Relaxed structures from a DFT study of Mo(CH3)Cl3 adsorbed on Mo(111)

They can include metastable forms and reference structures, such as a clean host or a free molecule. Learned potentials proposed many of the starting structures, and made any amorphous part.

A slab (CCl3H3Mo85), relaxed in rev-vdW-DF2 with the first 42 atoms held:
92
Lattice="11.7814 0 0 -5.8907 10.203 0 0 0 25" pbc="T T F"
Mo 9.257 0.486 6
Mo 1.683 1.943 6
Mo 5.891 3.401 6
Mo -1.683 4.859 6
Mo 2.525 6.316 6
Mo 6.732 7.774 6
Mo -0.841 9.231 6
Mo 6.732 0.972 6.909
Mo -0.841 2.429 6.909
Mo 3.366 3.887 6.909
Mo 7.574 5.344 6.909
Mo 0 6.802 6.909
Mo 4.208 8.26 6.909
Mo -3.366 9.717 6.909
Mo 0 0 7.818
Mo 4.208 1.458 7.818
Mo 8.415 2.915 7.818
Mo 0.842 4.373 7.818
Mo 5.049 5.83 7.818
Mo -2.525 7.288 7.818
Mo 1.683 8.745 7.818
Mo 9.257 0.486 8.727
Mo 1.683 1.943 8.727
Mo 5.891 3.401 8.727
Mo -1.683 4.859 8.727
Mo 2.525 6.316 8.727
Mo 6.732 7.774 8.727
Mo -0.841 9.231 8.727
Mo 6.732 0.972 9.636
Mo -0.841 2.429 9.636
Mo 3.366 3.887 9.636
Mo 7.574 5.344 9.636
Mo 0 6.802 9.636
Mo 4.208 8.26 9.636
Mo -3.366 9.717 9.636
Mo 0 0 10.545
Mo 4.208 1.458 10.545
Mo 8.415 2.915 10.545
Mo 0.842 4.373 10.545
Mo 5.049 5.83 10.545
Mo -2.525 7.288 10.545
Mo 1.683 8.745 10.545
Mo 9.252 0.491 11.464
Mo 1.685 1.949 11.458
Mo 5.89 3.399 11.464
Mo -1.681 4.859 11.476
Mo 2.526 6.311 11.464
Mo 6.734 7.77 11.468
Mo -0.849 9.233 11.473
Mo 6.732 0.968 12.382
Mo -0.844 2.419 12.383
Mo 3.364 3.872 12.379
Mo 7.576 5.344 12.383
Mo 0.002 6.794 12.386
Mo 4.208 8.257 12.372
Mo -3.38 9.707 12.395
Mo 11.764 -0.001 13.262
Mo 4.187 1.456 13.309
Mo 8.434 2.92 13.301
Mo 0.844 4.349 13.317
Mo 5.038 5.803 13.302
Mo -2.537 7.305 13.307
Mo 1.68 8.747 13.292
Mo 1.653 1.919 14.239
Mo 5.895 3.397 14.243
Mo 2.52 6.319 14.214
Mo -0.855 9.237 14.248
Mo 9.275 0.484 14.258
Mo -1.651 4.866 14.253
Mo 6.715 7.793 14.26
Mo 6.748 0.971 15.008
Mo 7.575 5.356 15.012
Mo 0.002 6.814 15.017
Mo 4.191 8.237 15.007
Mo -0.859 2.415 15.123
Mo 3.378 3.88 15.105
Mo -3.423 9.708 15.116
Mo 1.675 8.736 15.737
Mo 4.327 1.457 15.804
Mo 8.337 2.936 15.757
Mo 5.084 5.846 15.769
Mo -2.541 7.237 15.765
Mo 0.865 4.434 15.868
Mo 5.779 10.055 15.902
Mo 1.542 1.949 16.742
H -1.365 2.79 17.226
C -0.302 3.165 17.404
Cl 3.22 0.186 17.586
Cl 2.776 4.16 17.601
H -0.425 4.277 17.577
Cl 0.089 0.165 18.247
H -0.051 2.753 18.399

A slab (CCl3H3Mo85), relaxed in rev-vdW-DF2 with the first 42 atoms held:
92
Lattice="11.7814 0 0 -5.8907 10.203 0 0 0 25" pbc="T T F"
Mo 9.257 0.486 6
Mo 1.683 1.943 6
Mo 5.891 3.401 6
Mo -1.683 4.859 6
Mo 2.525 6.316 6
Mo 6.732 7.774 6
Mo -0.841 9.231 6
Mo 6.732 0.972 6.909
Mo -0.841 2.429 6.909
Mo 3.366 3.887 6.909
Mo 7.574 5.344 6.909
Mo 0 6.802 6.909
Mo 4.208 8.26 6.909
Mo -3.366 9.717 6.909
Mo 0 0 7.818
Mo 4.208 1.458 7.818
Mo 8.415 2.915 7.818
Mo 0.842 4.373 7.818
Mo 5.049 5.83 7.818
Mo -2.525 7.288 7.818
Mo 1.683 8.745 7.818
Mo 9.257 0.486 8.727
Mo 1.683 1.943 8.727
Mo 5.891 3.401 8.727
Mo -1.683 4.859 8.727
Mo 2.525 6.316 8.727
Mo 6.732 7.774 8.727
Mo -0.841 9.231 8.727
Mo 6.732 0.972 9.636
Mo -0.841 2.429 9.636
Mo 3.366 3.887 9.636
Mo 7.574 5.344 9.636
Mo 0 6.802 9.636
Mo 4.208 8.26 9.636
Mo -3.366 9.717 9.636
Mo 0 0 10.545
Mo 4.208 1.458 10.545
Mo 8.415 2.915 10.545
Mo 0.842 4.373 10.545
Mo 5.049 5.83 10.545
Mo -2.525 7.288 10.545
Mo 1.683 8.745 10.545
Mo 2.538 6.328 11.443
Mo 9.264 0.48 11.477
Mo 1.681 1.935 11.469
Mo 5.889 3.409 11.467
Mo -1.688 4.861 11.469
Mo 6.726 7.773 11.477
Mo -0.839 9.233 11.465
Mo 6.739 0.966 12.374
Mo -0.847 2.424 12.389
Mo 3.353 3.885 12.365
Mo 7.582 5.35 12.393
Mo -0.002 6.792 12.365
Mo 4.209 8.251 12.39
Mo -3.375 9.71 12.389
Mo 4.184 1.47 13.293
Mo 8.415 2.915 13.302
Mo 0.832 4.368 13.265
Mo 5.032 5.832 13.329
Mo -2.511 7.292 13.307
Mo 1.687 8.727 13.316
Mo 5.884 10.182 13.323
Mo 9.236 0.461 14.25
Mo 5.894 3.396 14.171
Mo 2.492 6.291 14.19
Mo -0.834 9.247 14.179
Mo 1.654 1.96 14.256
Mo -1.676 4.861 14.26
Mo 6.704 7.731 14.287
Mo 6.706 0.985 14.997
Mo -0.864 2.418 15.019
Mo 7.603 5.341 15.03
Mo -3.358 9.716 15.013
Mo 3.33 3.857 15.074
Mo -0.015 6.792 15.087
Mo 4.232 8.293 15.124
Mo 8.412 2.917 15.747
Mo 0.044 0.029 15.791
Mo 4.248 1.471 15.787
Mo -2.516 7.367 15.802
Mo 0.829 4.327 15.904
Mo 5.06 5.73 15.853
Mo 1.597 8.758 15.872
Mo 2.517 6.305 16.618
Cl 4.388 3.537 17.384
Cl -0.511 7.732 17.413
Cl 3.479 8.442 17.625
C 1.253 4.796 18.022
H 1.563 3.771 18.301
H 0.208 4.976 18.337
H 1.874 5.472 18.66
